Relaxed structures from a DFT study of SiMe3Cl adsorbed on bare TiN(111), ending in Ti

They can include metastable forms and reference structures, such as a clean host or a free molecule. Learned potentials proposed many of the starting structures, and made any amorphous part.

A slab (C3ClH9N36O12SiTi48), relaxed in vdW-DF2 with the first 48 atoms held:
110
Lattice="10.6041 0 0 -5.3021 9.1834 0 0 0 29.7192" pbc="T T F"
O 1.768 0 5.124
O 7.069 0 5.124
O -0.883 1.531 5.124
O 4.418 1.531 5.124
O 1.768 3.061 5.124
O 7.069 3.061 5.124
O -0.883 4.592 5.124
O 4.418 4.592 5.124
O -3.535 6.122 5.124
O 1.768 6.122 5.124
O -0.883 7.653 5.124
O 4.418 7.653 5.124
Ti 3.534 0 6.098
Ti 8.837 0 6.098
Ti 0.883 1.531 6.098
Ti 6.186 1.531 6.098
Ti -1.768 3.061 6.098
Ti 3.534 3.061 6.098
Ti 0.883 4.592 6.098
Ti 6.186 4.592 6.098
Ti -1.768 6.122 6.098
Ti 3.534 6.122 6.098
Ti -4.418 7.653 6.098
Ti 0.883 7.653 6.098
N 0 0 7.348
N 5.302 0 7.348
N 2.651 1.531 7.348
N 7.953 1.531 7.348
N 0 3.061 7.348
N 5.302 3.061 7.348
N -2.651 4.592 7.348
N 2.651 4.592 7.348
N 0 6.122 7.348
N 5.302 6.122 7.348
N -2.651 7.653 7.348
N 2.651 7.653 7.348
Ti 1.768 0 8.597
Ti 7.069 0 8.597
Ti -0.883 1.531 8.597
Ti 4.418 1.531 8.597
Ti 1.768 3.061 8.597
Ti 7.069 3.061 8.597
Ti -0.883 4.592 8.597
Ti 4.418 4.592 8.597
Ti -3.535 6.122 8.597
Ti 1.768 6.122 8.597
Ti -0.883 7.653 8.597
Ti 4.418 7.653 8.597
N 3.531 0.003 9.868
N 0.886 1.531 9.863
N 6.188 1.531 9.859
N -1.765 3.059 9.864
N 3.533 3.067 9.857
N 0.883 4.597 9.868
N 6.19 4.598 9.864
N -1.771 6.123 9.871
N 3.536 6.129 9.862
N -4.418 7.655 9.867
N 0.885 7.651 9.866
N 3.539 9.182 9.861
Ti 0.014 0.004 11.139
Ti 5.305 0.014 11.121
Ti 2.653 1.547 11.133
Ti 7.943 1.513 11.123
Ti 0.003 3.068 11.134
Ti 5.303 3.054 11.114
Ti -2.638 4.594 11.14
Ti 2.652 4.613 11.112
Ti -0.021 6.112 11.145
Ti 5.302 6.125 11.127
Ti -2.654 7.643 11.133
Ti 2.65 7.65 11.124
N 1.784 0.004 12.397
N 7.061 0.002 12.374
N 4.43 1.513 12.385
N -0.882 1.552 12.37
N 1.759 3.067 12.374
N 7.094 3.054 12.383
N -0.894 4.588 12.414
N 4.398 4.582 12.358
N -3.524 6.128 12.378
N 1.759 6.118 12.394
N -0.892 7.674 12.373
N 4.41 7.668 12.387
Ti 3.545 0.004 13.522
Ti 8.856 0.027 13.54
Ti 6.197 1.588 13.497
Ti 3.525 3.05 13.5
Ti -1.751 3.069 13.52
Ti 0.928 4.551 13.5
Ti 6.138 4.596 13.522
Ti 0.943 7.68 13.504
Ti 0.844 1.456 13.576
Ti 3.611 6.12 13.593
Ti -1.776 6.154 13.592
Ti 6.134 7.643 13.579
H 5.285 3.028 14.487
H 2.642 4.562 14.502
H 2.662 7.657 14.5
C -0.03 0.26 15.029
C 5.335 6.068 14.982
Cl -0.639 7.869 15.436
H 0.573 1.059 15.544
Si 7.109 6.01 15.54
H 4.625 6.069 15.823
H 4.839 8.882 15.858
C -3.283 6.085 17.434
H -2.234 5.974 17.713
H -3.642 7.046 17.811
H 6.745 5.288 17.909
